Relaxed structures from a DFT study of SiCl4 adsorbed on fluorinated anatase TiO2(001), with 4.7 terminal F per nm²

They can include metastable forms and reference structures, such as a clean host or a free molecule. Learned potentials proposed many of the starting structures, and made any amorphous part.

A slab (Cl4F12O66SiTi36), relaxed in r2SCAN+rVV10 with the first 57 atoms held:
119
Lattice="11.3252 0 0 0 11.3252 0 0 0 31" pbc="T T F"
F 3.768 4.335 5.008
F 7.544 4.325 5
F 11.319 4.337 5.009
F 3.769 6.906 5.009
F 7.546 6.896 5.016
F 11.319 6.907 5.008
O 3.77 1.609 5.82
O 7.545 1.607 5.821
O 11.318 1.609 5.819
O 3.769 9.633 5.819
O 7.543 9.63 5.817
O 11.322 9.633 5.818
Ti 3.769 3.296 6.407
Ti 7.545 3.295 6.405
Ti 11.319 3.296 6.407
Ti 3.769 7.946 6.407
Ti 7.545 7.944 6.408
Ti 11.32 7.946 6.406
Ti 3.769 11.283 6.59
Ti 7.544 11.28 6.59
Ti 11.319 11.283 6.589
O 1.882 3.5 6.858
O 5.658 3.503 6.857
O 9.432 3.503 6.857
O 1.882 7.74 6.858
O 5.657 7.74 6.858
O 9.433 7.743 6.859
O 1.882 11.284 6.949
O 5.657 11.283 6.949
O 9.432 11.28 6.949
O 3.77 3.715 8.383
O 7.545 3.715 8.383
O 11.32 3.714 8.383
O 3.77 7.529 8.384
O 7.545 7.529 8.384
O 11.32 7.528 8.384
O 3.769 11.283 8.504
O 7.545 11.282 8.504
O 11.319 11.285 8.504
Ti 1.884 3.74 8.813
Ti 5.659 3.74 8.813
Ti 9.433 3.74 8.813
Ti 1.882 7.504 8.814
Ti 5.657 7.505 8.814
Ti 9.433 7.505 8.814
Ti 1.882 11.285 8.899
Ti 5.657 11.286 8.899
Ti 9.432 11.286 8.899
O 1.883 5.622 9.229
O 5.657 5.622 9.229
O 9.433 5.622 9.229
O 1.882 1.847 9.27
O 5.657 1.847 9.27
O 9.431 1.847 9.27
O 1.881 9.396 9.271
O 5.657 9.396 9.271
O 9.433 9.396 9.272
O 1.88 3.743 10.802
O 5.66 3.743 10.803
O 9.432 3.741 10.805
O 1.875 7.5 10.846
O 5.665 7.501 10.847
O 9.433 7.503 10.849
O 1.889 11.287 10.86
O 5.65 11.287 10.859
O 9.433 11.288 10.855
Ti 1.884 1.866 11.199
Ti 5.654 1.866 11.199
Ti 9.432 1.866 11.199
Ti 1.877 5.625 11.261
Ti 5.663 5.625 11.261
Ti 9.432 5.627 11.262
Ti 1.883 9.37 11.286
Ti 5.656 9.371 11.286
Ti 9.433 9.375 11.285
O 3.77 1.878 11.6
O 7.544 1.862 11.593
O 11.321 1.863 11.593
O 3.77 5.602 11.685
O 7.548 5.596 11.689
O 11.317 5.595 11.69
O 3.77 9.389 11.71
O 7.546 9.409 11.715
O 11.319 9.409 11.715
O 1.883 1.888 13.149
O 5.656 1.883 13.148
O 9.432 1.863 13.151
O 1.878 5.403 13.211
O 5.662 5.406 13.211
O 9.433 5.414 13.219
O 1.881 9.58 13.247
O 5.658 9.582 13.247
O 9.433 9.614 13.245
Ti 3.77 1.874 13.514
Ti 7.543 1.863 13.504
Ti 11.322 1.863 13.504
Ti 3.77 5.217 13.651
Ti 7.546 5.2 13.669
Ti 11.318 5.199 13.669
Ti 3.77 9.815 13.695
Ti 7.544 9.832 13.693
Ti 11.322 9.833 13.694
O 3.766 0.188 14.205
O 0.009 0.203 14.258
O 7.534 0.202 14.259
O 3.774 3.543 14.267
O 7.554 3.52 14.271
O 11.31 3.519 14.273
F 3.769 6.331 14.996
F 0.004 6.259 15.055
F 7.536 6.256 15.058
F 7.555 8.831 15.12
F 11.309 8.834 15.123
F 3.77 8.884 15.172
Cl 5.46 1.659 16.67
Cl 2.163 1.768 16.701
Si 3.844 2.434 17.633
Cl 3.914 4.442 17.58
Cl 3.841 1.776 19.538
